Relaxed surfaces of Sc6SbSe4 (Cmcm)

Miller indices refer to the conventional cell with roughly a = 3.8 Å, b = 12.4 Å, c = 19.1 Å. A slab's termination, or an adsorbate's site, needn't be the most stable one. Unless it was free, the lattice is the bulk crystal's, which may come from another functional.

A (130) slab (8 Sb, 48 Sc and 32 Se atoms), relaxed in PBEsol with the first 32 atoms held:
88
Lattice="8.4465 0 0 0 19.1477 0 0 0 26.0755" pbc="T T F"
Sc 8.289 11.491 11.073
Sc 8.289 17.231 11.073
Se 5.872 10.289 11.44
Se 5.872 18.432 11.44
Sc 3.267 0 11.635
Sc 3.267 9.574 11.635
Se 0.662 0.716 11.829
Se 0.662 8.858 11.829
Sc 6.691 1.917 12.196
Sc 6.691 7.657 12.196
Se 4.061 2.38 12.368
Se 4.061 7.194 12.368
Sc 1.523 3.123 12.624
Sc 1.523 6.451 12.624
Sc 4.716 4.787 12.971
Sb 7.576 4.787 13.013
Sb 4.815 14.361 13.063
Sc 7.675 14.361 13.104
Sc 2.42 12.697 13.452
Sc 2.42 16.025 13.452
Se 8.329 11.954 13.708
Se 8.329 16.768 13.708
Sc 5.699 11.491 13.879
Sc 5.699 17.231 13.879
Se 3.282 10.289 14.247
Se 3.282 18.432 14.247
Sc 0.677 0 14.441
Sc 0.677 9.574 14.441
Se 6.519 0.716 14.635
Se 6.519 8.858 14.635
Sc 4.101 1.917 15.003
Sc 4.101 7.657 15.003
Sb 1.466 14.361 7.303
Se 5.003 11.889 7.826
Se 5.003 16.832 7.826
Sc 4.232 14.361 7.859
Sc 7.552 12.732 8.064
Sc 7.552 15.989 8.064
Se 8.416 10.278 8.428
Se 8.416 18.443 8.428
Sc 2.425 11.407 8.488
Sc 2.425 17.315 8.488
Se 3.248 0.796 8.899
Se 3.248 8.778 8.899
Sc 5.835 9.661 8.978
Sc 5.835 19.061 8.978
Se 6.632 2.433 9.345
Se 6.632 7.141 9.345
Sc 0.765 1.723 9.494
Sc 0.765 7.851 9.494
Sc 4.123 3.108 9.912
Sb 1.701 4.787 9.943
Sc 4.123 6.466 9.912
Sc 7.231 4.787 10.241
Sc 1.902 14.361 10.216
Sb 7.452 14.361 10.352
Sc 5 12.706 10.57
Sc 5 16.015 10.57
Se 2.469 11.962 10.978
Se 2.469 16.76 10.978
Se 1.475 2.388 15.098
Se 1.475 7.186 15.098
Sc 7.39 3.132 15.505
Sc 7.39 6.441 15.505
Sb 4.939 4.787 15.724
Sc 5.16 14.361 15.835
Sc 2.041 4.787 15.86
Sb 2.243 14.361 16.133
Sc 8.267 12.682 16.164
Sc 8.267 16.04 16.164
Sc 3.179 11.297 16.582
Sc 3.179 17.425 16.582
Se 5.759 12.007 16.731
Se 5.759 16.715 16.731
Sc 6.555 0.087 17.097
Sc 6.555 9.487 17.097
Se 0.696 10.37 17.176
Se 0.696 18.351 17.176
Se 3.974 0.704 17.648
Sc 1.518 1.833 17.587
Sc 1.518 7.741 17.587
Se 3.974 8.869 17.648
Sc 4.838 3.158 18.011
Sc 4.838 6.415 18.011
Se 7.387 2.315 18.249
Sc 8.158 4.787 18.216
Se 7.387 7.259 18.249
Sb 2.478 4.787 18.773

A (130) slab (8 Sb, 48 Sc and 32 Se atoms), relaxed in PBEsol with the first 32 atoms held:
88
Lattice="8.4465 0 0 0 19.1477 0 0 0 25.7782" pbc="T T F"
Se 2.472 11.954 10.993
Se 2.472 16.768 10.993
Sc 8.289 11.491 11.164
Sc 8.289 17.231 11.164
Se 5.872 10.289 11.532
Se 5.872 18.432 11.532
Sc 3.267 0 11.726
Sc 3.267 9.574 11.726
Se 0.662 0.716 11.92
Se 0.662 8.858 11.92
Sc 6.691 1.917 12.288
Sc 6.691 7.657 12.288
Se 4.061 2.38 12.459
Se 4.061 7.194 12.459
Sc 1.523 3.123 12.715
Sc 1.523 6.451 12.715
Sc 4.716 4.787 13.063
Sb 7.576 4.787 13.104
Sb 4.815 14.361 13.154
Sc 7.675 14.361 13.196
Sc 2.42 12.697 13.543
Sc 2.42 16.025 13.543
Se 8.329 11.954 13.799
Se 8.329 16.768 13.799
Sc 5.699 11.491 13.971
Sc 5.699 17.231 13.971
Se 3.282 10.289 14.338
Se 3.282 18.432 14.338
Sc 0.677 0 14.532
Sc 0.677 9.574 14.532
Se 6.519 0.716 14.727
Se 6.519 8.858 14.727
Sb 1.456 14.361 7.365
Sc 2.326 4.787 7.658
Sb 5.042 4.787 7.732
Se 5.011 11.911 7.876
Sc 4.219 14.361 7.928
Se 5.011 16.81 7.876
Sc 7.555 12.73 8.147
Sc 7.555 15.992 8.147
Se 8.431 10.281 8.508
Sc 2.423 11.435 8.512
Sc 2.423 17.287 8.512
Se 8.431 18.441 8.508
Se 3.265 0.714 8.993
Se 3.265 8.86 8.993
Sc 5.836 9.712 9.066
Sc 5.836 19.009 9.066
Sc 0.838 1.782 9.562
Se 6.675 2.299 9.557
Se 6.675 7.275 9.557
Sc 0.838 7.792 9.562
Sc 4.092 3.076 9.87
Sc 4.092 6.498 9.87
Sc 7.105 4.787 10.154
Sb 1.639 4.787 10.306
Sc 1.904 14.361 10.284
Sb 7.46 14.361 10.437
Sc 5.007 12.715 10.65
Sc 5.007 16.007 10.65
Sc 4.095 1.854 15.173
Se 1.481 2.47 15.225
Se 1.481 7.104 15.225
Sc 4.095 7.72 15.173
Sc 7.367 3.081 15.586
Sc 7.367 6.493 15.586
Sb 5.01 4.787 15.837
Sc 5.148 14.361 15.927
Sc 8.239 12.725 16.236
Sb 2.238 14.361 16.218
Sc 8.239 15.997 16.236
Sc 2.243 4.787 16.266
Sc 3.161 11.344 16.668
Sc 3.161 17.378 16.668
Se 5.751 12.015 16.824
Se 5.751 16.707 16.824
Sc 6.56 0.087 17.202
Sc 6.56 9.487 17.202
Se 0.661 10.449 17.25
Se 0.661 18.273 17.25
Sc 1.465 1.601 17.616
Sc 1.465 7.973 17.616
Se 3.965 0.595 17.814
Se 3.965 8.979 17.814
Sc 4.864 3.018 18.032
Sc 4.864 6.556 18.032
Se 7.442 2.43 18.238
Se 7.442 7.144 18.238

A (001) slab (4 Sb, 24 Sc and 16 Se atoms), relaxed in PBEsol:
44
Lattice="6.4943 0 0 -2.2455 7.3 0 0 0 34.0477" pbc="T T F"
Sc 0.654 0.169 7.852
Se 1.396 2.505 8.195
Se 0.394 6.038 8.217
Sc 3.212 1.047 9.627
Se 4.516 3.389 9.607
Sc 2.144 4.596 9.647
Se 3.309 7.015 9.756
Sc 0.124 2.031 10.543
Sc -0.991 5.695 10.541
Sc 3.624 3.131 12.14
Sc 2.452 6.73 12.197
Sb 2.074 0.653 12.313
Sb 0.916 4.264 12.297
Sc 0.018 1.99 13.923
Sc -1.102 5.667 13.913
Se 4.339 3.334 14.618
Se 3.211 6.978 14.647
Sc 3.194 0.986 15.15
Sc 2.076 4.629 15.163
Se 1.141 2.349 16.303
Se 0.017 5.997 16.298
Sc 0.009 0.002 17.032
Sc 5.362 3.648 17.016
Se 4.231 1.301 17.744
Se 3.109 4.953 17.75
Sc 2.177 2.664 18.898
Sc 1.05 6.321 18.885
Se 1.033 0.316 19.43
Se -0.085 3.972 19.4
Sc 5.353 1.66 20.124
Sc 4.228 5.283 20.135
Sb 3.297 2.997 21.735
Sb 2.21 6.686 21.751
Sc 1.748 0.519 21.908
Sc 0.674 4.22 21.851
Sc 5.248 1.619 23.505
Sc 4.117 5.255 23.507
Se -0.182 3.935 24.292
Se 0.855 0.261 24.441
Sc 2.159 2.603 24.421
Sc 0.982 6.354 24.401
Se 2.732 4.912 25.83
Se 3.976 1.145 25.852
Sc 4.717 3.481 26.195
